Relaxed structures from a DFT study of Se on As's site at the antiphase boundary on (110) in AlAs (F-43m)

They can include metastable forms and reference structures, such as a clean host or a free molecule. Learned potentials proposed many of the starting structures, and made any amorphous part.

A guest at one site (Al108As107Se, charge +1), relaxed in r2SCAN:
216
Lattice="0 11.3577 0 -12.0466 0 0 0 0 36.3408" pbc="T T T"
Al -10.039 3.058 0.903
Al -6.023 3.058 0.902
Al -2.008 3.058 0.902
As -8.031 4.475 0.889
As -4.016 4.475 0.889
As 0 4.475 0.889
Al -10.039 8.737 0.902
Al -6.024 8.737 0.902
Al -2.008 8.737 0.902
As -8.031 10.154 0.889
As -4.016 10.153 0.889
As 0 10.154 0.889
Al -8.031 0.22 2.884
Al -4.016 0.22 2.883
Al 0 0.22 2.884
As -10.039 1.635 2.923
As -6.023 1.635 2.922
As -2.008 1.635 2.922
Al -8.031 5.899 2.884
Al -4.016 5.899 2.883
Al 0 5.899 2.884
As -10.039 7.314 2.922
As -6.024 7.314 2.922
As -2.008 7.314 2.922
Al -10.039 3.079 4.923
Al -6.023 3.079 4.921
Al -2.008 3.079 4.921
As -8.031 4.482 4.878
As -4.016 4.482 4.877
As 0 4.482 4.878
Al -10.039 8.757 4.922
Al -6.024 8.757 4.922
Al -2.008 8.757 4.922
As -8.032 10.161 4.878
As -4.016 10.161 4.877
As 0 10.161 4.878
As -10.039 1.542 6.89
As -6.023 1.542 6.887
As -2.008 1.542 6.887
As -10.039 7.22 6.888
As -6.024 7.221 6.888
As -2.008 7.221 6.888
Al -8.031 0.084 6.976
Al -4.016 0.083 6.975
Al -0.001 0.084 6.976
Al -8.031 5.762 6.975
Al -4.016 5.763 6.975
Al 0 5.763 6.975
Al -8.029 4.172 8.954
Al -4.016 4.174 8.955
Al -0.002 4.172 8.954
Al -8.031 9.85 8.954
Al -4.016 9.85 8.953
Al 0 9.85 8.954
As -10.039 2.716 9.054
As -6.022 2.713 9.05
As -2.009 2.713 9.051
As -10.039 8.392 9.051
As -6.024 8.393 9.051
As -2.008 8.392 9.051
Al -10.039 1.174 11.002
Al -6.02 1.176 11.002
Al -2.011 1.176 11.002
Al -10.039 6.859 11.006
Al -6.024 6.862 11.008
Al -2.008 6.862 11.008
As -8.031 5.455 11.062
As -4.016 5.458 11.063
As 0 5.455 11.062
As -8.03 11.133 11.064
As -4.016 11.127 11.064
As -0.001 11.133 11.064
As -10.039 2.633 13.02
As -6.018 2.62 13.014
As -2.013 2.62 13.014
Al -8.019 4.037 13.041
Al -4.016 4.044 13.046
Al -0.013 4.037 13.041
As -10.039 8.3 13.022
As -6.027 8.299 13.026
As -2.005 8.299 13.026
Al -8.033 9.718 13.048
Al 0.001 9.718 13.048
Al -4.016 9.715 13.052
Al -10.039 1.15 14.96
Al -6.013 1.207 15.025
Al -2.018 1.207 15.025
As -12.038 5.458 15.048
As -8.04 5.458 15.048
Al -10.039 6.892 15.04
Al -6.019 6.884 15.042
Al -2.012 6.884 15.042
As -4.016 5.46 15.056
As -8.022 11.143 15.066
As -4.016 11.137 15.058
As -0.01 11.143 15.066
Se -10.039 2.621 17.06
As -6.019 2.606 17.06
As -2.012 2.606 17.06
Al -7.952 4.097 17.06
Al -4.016 4.056 17.06
Al -0.079 4.097 17.06
As -10.039 8.299 17.06
As -6.024 8.298 17.06
As -2.008 8.298 17.06
Al -8.032 9.713 17.06
Al -4.016 9.723 17.06
Al 0 9.713 17.06
Al -6.013 1.207 19.095
Al -2.018 1.207 19.095
As -12.039 5.458 19.072
As -8.04 5.458 19.072
As -4.016 5.46 19.064
Al -10.039 6.892 19.08
Al -6.019 6.884 19.078
Al -2.012 6.884 19.078
As -8.022 11.143 19.053
As -4.016 11.137 19.062
As -0.01 11.143 19.053
Al -10.039 1.15 19.161
As -10.039 2.634 21.1
As -6.018 2.62 21.106
As -2.013 2.62 21.106
Al -8.018 4.037 21.079
Al -4.016 4.045 21.073
Al -0.013 4.037 21.079
As -10.039 8.3 21.097
As -6.027 8.299 21.094
As -2.005 8.299 21.094
Al -8.033 9.718 21.072
Al -4.016 9.715 21.067
Al 0.001 9.718 21.072
Al -10.039 1.175 23.117
Al -6.02 1.176 23.118
Al -2.011 1.176 23.118
As -8.031 5.456 23.057
As -4.016 5.458 23.057
As 0 5.455 23.057
Al -10.039 6.86 23.113
Al -6.024 6.862 23.112
Al -2.008 6.862 23.112
As -8.031 11.133 23.055
As -4.016 11.126 23.056
As -0.001 11.133 23.055
As -10.039 2.716 25.066
As -6.022 2.713 25.069
As -2.009 2.713 25.069
As -10.039 8.392 25.068
As -6.024 8.393 25.069
As -2.007 8.393 25.069
Al -8.029 4.172 25.166
Al -4.016 4.174 25.165
Al -0.002 4.172 25.166
Al -8.031 9.851 25.166
Al -4.016 9.85 25.167
Al 0 9.851 25.166
Al -8.031 0.084 27.144
Al -4.016 0.083 27.145
Al -0.001 0.084 27.144
Al -8.031 5.762 27.145
Al -4.016 5.763 27.145
Al 0 5.762 27.145
As -10.039 1.542 27.23
As -6.023 1.542 27.233
As -2.008 1.542 27.233
As -10.039 7.22 27.232
As -6.024 7.221 27.232
As -2.008 7.221 27.232
Al -10.039 3.079 29.197
Al -6.023 3.079 29.199
Al -2.008 3.079 29.199
As -8.031 4.482 29.242
As -4.016 4.483 29.242
As 0 4.482 29.242
Al -10.039 8.757 29.198
Al -6.024 8.757 29.198
Al -2.008 8.757 29.198
As -8.031 10.161 29.241
As -4.016 10.161 29.242
As 0 10.161 29.241
Al -8.031 0.22 31.236
Al -4.016 0.22 31.236
Al 0 0.22 31.236
As -10.039 1.635 31.197
As -6.023 1.635 31.198
As -2.008 1.635 31.198
Al -8.031 5.899 31.236
Al -4.016 5.899 31.236
Al 0 5.899 31.236
As -10.039 7.314 31.197
As -6.024 7.314 31.197
As -2.008 7.314 31.197
Al -10.039 3.058 33.217
Al -6.023 3.058 33.218
Al -2.008 3.058 33.218
As -8.031 4.475 33.231
As -4.016 4.475 33.231
As 0 4.475 33.231
Al -10.039 8.737 33.217
Al -6.024 8.737 33.217
Al -2.008 8.737 33.217
As -8.031 10.154 33.231
As -4.016 10.153 33.231
As 0 10.154 33.231
Al -8.031 0.218 35.23
Al -4.016 0.218 35.23
Al 0 0.218 35.23
As -10.039 1.637 35.23
As -6.023 1.637 35.23
As -2.008 1.637 35.23
Al -8.031 5.897 35.23
Al -4.016 5.897 35.23
Al 0 5.897 35.23
As -10.039 7.316 35.23
As -6.024 7.316 35.23
As -2.008 7.316 35.23
